Relaxed structures from a DFT study of interstitial H near the interface of amorphous Al2O3 on amorphous InGa3Zn2O8

They can include metastable forms and reference structures, such as a clean host or a free molecule. Learned potentials proposed many of the starting structures, and made any amorphous part.

A periodic cell (Al104Ga60HIn20O316Zn40, net moment 1 μB), relaxed in HSE06:
541
Lattice="11 11 0 -11 11 0 0 0 25.3497" pbc="T T T"
Ga -2.636 3.938 0.222
O -3.146 9.357 0.218
O 7.861 9.358 0.225
Ga -2.642 14.929 0.219
O 0.268 9.9 0.269
O 0.276 20.894 0.272
In 2.515 3.893 0.402
In 2.523 14.895 0.399
O -5.391 7.183 0.708
O 5.599 7.181 0.697
Zn -3.515 11.293 0.679
Zn 7.535 11.302 0.702
Zn -7.411 11.689 0.668
Zn 3.578 11.684 0.668
Ga -1.428 9.087 0.922
Ga -5.468 16.226 0.943
Ga 5.536 16.235 0.947
Ga -1.421 20.079 0.925
Ga 3.43 7.325 0.981
Ga 3.431 18.326 0.984
O -2.064 5.492 1.149
O 3.674 5.46 1.122
O -2.064 16.486 1.146
O 3.679 16.46 1.121
In -0.035 6.191 1.235
O 1.503 7.716 1.172
O -5.2 14.181 1.196
O 5.78 14.182 1.196
In -0.035 17.185 1.234
O 1.505 18.71 1.177
O -2.027 2.858 1.597
O -2.023 13.857 1.598
O 0.332 0.99 1.729
Zn -0.077 2.877 1.654
O -7.724 10.131 1.748
O 3.27 10.126 1.742
O 0.331 11.991 1.728
O -8.04 13.304 1.678
O 2.959 13.305 1.671
Zn -0.076 13.88 1.653
Zn -9.564 9.691 1.883
Zn 1.427 9.693 1.882
O -2.034 10.536 2.141
O 8.974 10.536 2.142
O -4.732 11.352 2.2
O 6.278 11.353 2.194
O 0.728 4.482 2.342
O -1.134 7.799 2.323
O 0.73 15.483 2.343
O -1.132 18.795 2.328
Ga -4.956 13.099 2.617
Ga 6.04 13.097 2.614
O -7.078 7.818 2.749
O 3.921 7.819 2.746
O -5.021 5.514 2.784
Zn -2.706 6.418 2.769
O -5.023 16.514 2.78
Zn -2.706 17.411 2.768
O -3.763 8.003 3.104
O 7.235 8.001 3.092
Ga -0.724 11.386 3.124
Ga 10.283 11.383 3.129
Zn -2.325 3.677 3.274
Ga -5.398 7.291 3.318
Ga 5.601 7.289 3.313
Zn -2.323 14.673 3.276
Ga -7.157 9.889 3.459
Ga 3.839 9.884 3.452
In -3.721 10.009 3.474
In 7.279 10.005 3.471
Ga -8.18 13.023 3.46
Ga 2.818 13.024 3.456
O 0.364 9.843 3.586
O 0.369 20.841 3.589
O 0.939 6.736 3.888
O -3.723 13.446 3.943
O 7.274 13.448 3.938
O -6.351 13.546 3.859
O 4.647 13.545 3.856
Zn -6.235 15.58 3.905
Zn 4.765 15.581 3.907
O 0.942 17.736 3.896
Ga -0.3 8.086 3.958
Ga -0.297 19.085 3.961
Ga 1.252 4.825 4.076
O -8.139 11.364 4.147
O 2.859 11.363 4.137
Ga 1.252 15.826 4.077
O -1 1.829 4.283
O -2.316 5.242 4.304
Zn 2.794 7.141 4.29
O -1.001 12.829 4.285
O -2.317 16.239 4.307
Zn 2.798 18.141 4.294
O -5.59 9.755 4.392
O 5.408 9.755 4.383
O 1.753 2.962 4.577
O 1.752 13.961 4.575
O 3.093 5.215 4.662
O 3.093 16.213 4.664
O -8.053 8.922 5.014
O 2.945 8.922 5.01
O -2.393 10.671 4.96
O 8.61 10.671 4.953
O -5.878 7.216 5.146
O 5.124 7.218 5.14
Zn -9.412 10.341 5.119
Zn 1.586 10.342 5.112
Ga -2.701 12.516 5.215
Ga 8.299 12.516 5.207
O -0.977 8.027 5.633
Ga -5.528 13.459 5.564
Ga 5.472 13.458 5.561
O -5.101 15.263 5.621
O 5.896 15.264 5.621
O -0.974 19.028 5.637
O 0.515 4.702 5.819
O 0.515 15.701 5.82
Zn -0.303 2.909 5.865
Zn -0.304 13.909 5.864
Ga -6.401 8.848 5.965
Ga 4.6 8.848 5.957
O -4.367 12.161 6.119
O 6.635 12.161 6.115
In -3.201 4.978 6.204
In -3.197 15.974 6.211
Zn 4.802 5.863 6.413
Zn 4.796 16.864 6.421
O -2.254 2.856 6.493
In 2.431 3.868 6.518
O -2.249 13.851 6.503
In 2.432 14.868 6.515
Zn -0.261 6.341 6.586
Zn -0.258 17.341 6.59
In -1.893 9.575 6.712
In 9.112 9.578 6.707
O 0.577 10.3 6.702
O -6.96 13.448 6.741
O 4.04 13.449 6.736
O 0.58 21.302 6.709
O -6.471 10.438 6.99
O 4.533 10.437 6.979
O -3.913 9.179 7.241
O 7.093 9.179 7.235
Ga -4.703 10.82 7.378
Ga 6.3 10.819 7.375
O 0.953 2.481 7.454
O -1.823 5.724 7.465
O 1.317 7.068 7.483
O 0.955 13.48 7.453
O -1.818 16.723 7.47
O 1.312 18.074 7.494
O 3.619 5.093 7.732
O -4.699 6.01 7.66
O 3.61 16.093 7.736
O -4.696 17.015 7.653
O -6.786 8.044 7.779
O 4.219 8.045 7.771
Ga 0.851 8.759 7.787
Zn -9.506 11.609 7.781
Zn 1.493 11.607 7.77
Ga 0.852 19.765 7.8
O -2.137 11.261 8.101
O 8.864 11.266 8.087
Ga -6.562 12.926 8.45
Ga 4.437 12.924 8.445
O -0.892 8.845 8.474
In -2.958 13.215 8.494
In 8.038 13.216 8.477
O -0.892 19.868 8.491
Zn 2.874 6.707 8.693
Ga -7.142 9.781 8.665
Ga 3.861 9.781 8.655
O -4.881 12.166 8.7
O 6.119 12.168 8.695
Zn 2.861 17.698 8.709
In -4.832 7.825 8.781
In 6.177 7.827 8.774
O -8.961 9.526 8.929
O 2.04 9.52 8.915
O -7.853 11.741 8.893
O 3.149 11.733 8.876
Ga -5.552 15.836 8.944
Ga 5.446 15.834 8.951
O -3.881 3.987 9.071
O -3.877 14.992 9.055
Ga 0.368 2.749 9.226
Zn -2.225 5.128 9.235
Ga 0.37 13.746 9.223
Zn -2.218 16.13 9.241
O -1.358 3.216 9.526
O -1.348 14.222 9.544
O -5.531 9.699 9.635
O 5.476 9.702 9.621
O 4.481 14.302 9.649
O 0.261 0.881 9.707
O 0.26 11.88 9.708
O -6.512 14.304 9.653
O 1.611 3.963 9.844
Ga 9.602 10.939 9.788
Ga -1.406 10.955 9.809
Ga -1.512 7.918 9.924
O 1.599 14.959 9.862
Ga -1.504 18.917 9.935
O -6.142 6.298 9.971
O 4.863 6.3 9.964
O -3.228 7.316 9.977
O -3.222 18.32 9.974
O -0.942 6.243 10.365
Zn 1.935 11.048 10.362
Zn -9.065 11.063 10.382
O -0.939 17.242 10.377
O 2.117 6.926 10.637
Zn -4.708 11.247 10.566
Zn 6.291 11.243 10.562
O -2.783 12.025 10.575
O 8.219 12.004 10.568
O 2.102 17.91 10.648
Ga 3.084 3.358 10.834
Ga 3.08 14.352 10.834
O -1.211 9.481 10.995
O -1.206 20.484 11.002
In 0.739 5.426 11.167
In 0.721 16.402 11.211
O 2.991 9.802 11.343
O -8.028 9.808 11.365
O 2.45 12.749 11.515
O -8.553 12.771 11.544
In -1.863 2.587 11.667
Zn -3.157 6.312 11.75
In -1.838 13.607 11.691
Zn -3.16 17.316 11.748
Ga 4.442 6.37 11.765
Ga 4.442 17.363 11.773
Ga 2.207 8.288 11.912
Ga 2.201 19.277 11.911
O -0.03 3.551 11.988
O 3.568 4.671 12.048
O 3.573 15.661 12.049
O -5.669 12.02 12.078
O 5.333 12.022 12.072
O -0.014 14.551 12.077
O -2.805 15.456 12.145
O -2.788 4.453 12.159
O -4.918 6.904 12.423
O 6.079 6.918 12.415
Zn 3.686 11.158 12.534
Zn -7.302 11.143 12.555
O -0.683 1.107 12.845
Ga 1.101 1.558 12.844
O -0.696 12.065 12.819
Ga 1.08 12.539 12.798
Ga -1.138 9.103 12.851
Ga -1.138 20.102 12.856
O 3.501 7.464 12.988
O -2.494 7.846 12.968
O 0.636 8.321 13
O 3.505 18.468 12.988
O -2.495 18.848 12.968
O 0.635 19.329 13.005
O 0.629 5.646 13.285
O 0.665 16.651 13.309
Ga -4.795 12.858 13.42
Ga 6.202 12.856 13.42
Ga 6.749 8.246 13.548
O -9.002 11.088 13.547
O 1.982 11.06 13.515
Ga -4.251 8.239 13.55
O -2.954 13.104 13.62
O 8.044 13.11 13.623
Al 0.066 4.056 13.702
O -4.99 14.665 13.694
O 6.007 14.664 13.696
Al -3.167 4.086 13.845
Zn 4.139 4.149 13.781
O -4.426 10.031 13.795
O 6.582 10.039 13.793
Al -3.16 15.092 13.836
Al 0.155 15.064 13.846
Zn 4.133 15.138 13.783
O 1.38 13.797 14.044
O 1.306 2.87 14.082
Al 0.72 7.053 14.28
Al 0.724 18.068 14.29
O -1.271 10.024 14.438
O 9.731 10.031 14.438
O -1.442 4.033 14.61
Ga -1.54 11.945 14.58
Ga 9.464 11.95 14.591
O -1.456 15.022 14.6
O -3.482 5.604 14.807
Al -7.236 7.505 14.832
Al 3.762 7.497 14.829
O -3.48 16.611 14.797
O 4.235 5.711 15.032
O 4.225 16.711 15.027
O -5.203 7.614 15.106
O 5.796 7.619 15.099
O -7.59 9.308 15.101
O 3.399 9.299 15.094
Al 2.042 10.478 15.149
O -5.462 12.358 15.126
O 5.541 12.362 15.128
Al -8.949 10.484 15.176
O 2.113 6.783 15.267
O -0.646 7.284 15.333
Al -4.501 10.841 15.328
Al 6.506 10.846 15.327
O 2.117 17.816 15.281
O -0.647 18.291 15.338
O 3.329 3.437 15.509
O 3.331 14.437 15.518
Al -5.101 5.798 15.637
Al -5.092 16.796 15.632
Al -2.207 6.498 15.746
Al -2.208 17.502 15.742
Al 1.515 13.517 15.819
O -0.43 1.912 15.895
Al 1.483 2.525 15.856
Al 2.587 5.13 15.896
Al -1.01 8.998 15.939
O -2.909 11.379 15.913
O 8.097 11.381 15.918
O -0.424 12.911 15.877
O 0.858 15.299 15.881
Al 2.56 16.137 15.863
Al -1.015 20.005 15.944
O 0.716 9.66 16.038
O 2.338 11.96 16.048
O 0.712 20.665 16.045
O 0.892 4.287 16.125
O -2.69 8.224 16.102
O -8.67 11.977 16.055
O -2.696 19.228 16.092
Al -6.166 13.703 16.171
Al 4.837 13.707 16.172
Al -1.115 3.575 16.403
Al -1.13 14.57 16.382
O -5.219 9.801 16.53
O 5.779 9.809 16.524
O -5.128 15.13 16.486
O 5.865 15.136 16.492
Al 6.634 8.221 16.739
Al -6.884 9.357 16.747
Al 4.115 9.363 16.731
Al -4.359 8.22 16.751
O -1.944 5.189 16.941
O -1.943 16.187 16.934
O -2.832 2.881 16.957
O -6.895 7.644 17.014
O 4.113 7.654 17.012
O -2.826 13.875 16.966
O -4.242 6.382 17.181
O -4.241 17.383 17.173
Al -3.61 4.428 17.365
Al -3.608 15.423 17.364
Al -2.943 12.213 17.481
Al 8.064 12.222 17.482
O 2.716 5.319 17.636
O -8.05 10.207 17.63
O 2.965 10.205 17.64
O 2.655 16.306 17.608
O -6.594 12.949 17.664
O 4.405 12.953 17.664
O 1.636 2.539 17.815
Al 1.214 9.632 17.769
O 1.641 13.577 17.767
Al 1.202 20.63 17.778
Al -8.224 12.035 17.924
Al 2.779 12.035 17.91
O -0.71 9.125 18.111
Al 2.938 17.977 18.147
O -0.722 20.125 18.11
O -0.601 3.469 18.222
Al 1.256 4.353 18.233
Al 2.958 6.992 18.16
O 1.497 7.97 18.233
O -0.574 14.483 18.194
O 1.486 18.966 18.236
O -4.364 11.613 18.338
O 6.636 11.626 18.334
Al 1.278 15.344 18.338
O -4.065 8.539 18.479
O 6.938 8.545 18.463
O -1.531 11.825 18.475
O 9.46 11.826 18.491
Al 0.028 12.815 18.526
Al 0.026 1.813 18.564
O 0.207 5.749 18.568
O -10.018 11.205 18.605
O 0.999 11.225 18.577
O 0.216 16.742 18.595
Al -1.438 5.073 18.95
Al -3.652 6.839 18.944
Al -3.654 17.844 18.929
Al -0.145 7.445 18.953
Al -1.44 16.074 18.953
Al -0.156 18.447 18.957
O -3.4 4.796 19.084
O -1.906 6.881 19.097
O -3.392 15.797 19.08
O -1.909 17.877 19.08
Al -5.759 12.557 19.209
Al 5.237 12.564 19.209
Al -1.438 10.261 19.339
Al 9.558 10.258 19.347
Al -4.525 10.065 19.406
Al 6.476 10.069 19.382
O -6.19 9.366 19.64
O 4.822 9.362 19.652
O -7.496 11.937 19.662
O 3.499 11.948 19.662
O 3.545 6.824 19.794
O 3.557 17.799 19.769
O 1.937 4.267 20.044
O -4.943 6.447 20.101
O 6.057 6.454 20.083
O -4.918 13.914 20.106
O 6.062 13.917 20.133
O 1.976 15.252 20.065
O -2.928 10.097 20.223
O 8.059 10.083 20.223
O 0.574 12.907 20.241
O 0.562 1.889 20.275
Al -9.924 11.147 20.49
Al 1.089 11.163 20.469
Al -4.763 15.706 20.511
Al 6.239 15.705 20.526
Al -6.002 7.843 20.625
Al 5.001 7.839 20.64
O -8.8 9.745 20.598
O 2.209 9.76 20.589
O -5.188 11.474 20.634
O 5.808 11.471 20.622
O -1.141 4.714 20.672
O 0.327 7.476 20.673
Al -7.126 10.481 20.673
Al 3.888 10.49 20.671
O -1.125 15.707 20.676
O 0.28 18.502 20.676
Al 3.04 5.47 20.779
O -0.449 10.321 20.763
Al 3.034 16.499 20.815
O -0.47 21.321 20.781
Al 1.397 3.051 21.23
Al 1.398 14.042 21.241
O 4.486 4.588 21.317
O 4.458 15.6 21.387
Al 0.126 5.811 21.52
Al 1.837 8.18 21.527
Al 6.663 12.822 21.483
Al -4.365 12.854 21.488
Al 0.133 16.834 21.529
Al 1.819 19.151 21.531
O -4.657 8.622 21.577
O 6.338 8.597 21.612
O 1.902 6.227 21.933
O -7.316 8.192 21.878
O 3.68 8.208 21.891
Al -3.294 9.589 21.884
Al 7.7 9.575 21.886
O 1.891 17.251 21.919
O -3.724 4.875 22.033
O 8.34 13.344 21.979
O -2.677 13.355 21.981
O -3.724 15.89 22.021
Al -2.039 4.206 22.142
Al -2.045 15.219 22.143
O -8.235 13.446 22.24
O 2.773 13.452 22.249
O -9.901 11.383 22.287
O 1.099 11.411 22.265
O 0.464 3.976 22.379
O 0.503 14.987 22.392
O -6.997 10.931 22.481
O 4.007 10.94 22.479
Al -0.28 10.185 22.582
Al -0.285 21.171 22.595
O -1.808 9.063 22.706
Al 4.221 14.388 22.655
Al -6.84 14.471 22.685
O -1.817 20.058 22.719
O -1.118 6.047 22.762
O 7.192 11.099 22.846
O -5.329 13.499 22.838
O 5.709 13.453 22.844
O -1.126 17.041 22.766
O -3.806 11.098 22.858
H 2.695 5.057 22.97
O 0.91 8.835 23.029
Al -8.428 11.831 23.036
Al 2.569 11.826 23.036
O 0.899 19.815 23.037
Al -4.343 5.765 23.44
O -5.911 6.395 23.425
O 5.079 6.386 23.404
Al -4.346 16.77 23.434
Al -1.67 7.482 23.537
Al -6.712 7.908 23.479
Al 4.297 7.912 23.485
Al -5.537 10.797 23.51
Al 5.464 10.807 23.518
Al -2.482 12.359 23.457
Al 8.521 12.352 23.463
Al -1.674 18.476 23.545
O -1.686 3.784 23.943
O -0.973 11.481 23.858
O 10.024 11.474 23.873
O -1.681 14.784 23.94
O -3.34 7.113 24.022
O -3.346 18.115 24.029
Al 0.079 3.969 24.061
O -5.54 9.137 24.129
O 5.46 9.147 24.143
Al 0.083 14.975 24.063
O 4.106 14.481 24.414
O -6.893 14.443 24.46
O 2.958 8.015 24.63
O 2.96 19.019 24.635
O -8.845 11.564 24.692
O 2.145 11.556 24.686
O -4.307 4.587 24.83
Al 1.123 8.395 24.775
Al -5.24 13.583 24.754
Al 5.763 13.587 24.766
O -4.309 15.594 24.825
Al 1.125 19.386 24.778
O -5.808 11.842 24.904
O 5.167 11.86 24.9
O -3.42 12.912 24.86
O 7.579 12.901 24.865
O 0.953 5.152 25.012
O -0.663 7.712 24.982
Al -4.352 8.184 25.048
O 0.966 16.152 25.011
O -0.664 18.705 24.989
O 0.555 2.596 25.063
Al 6.651 8.19 25.058
O 0.557 13.598 25.063
Al 0.442 0.752 25.213
Al 0.434 11.756 25.212
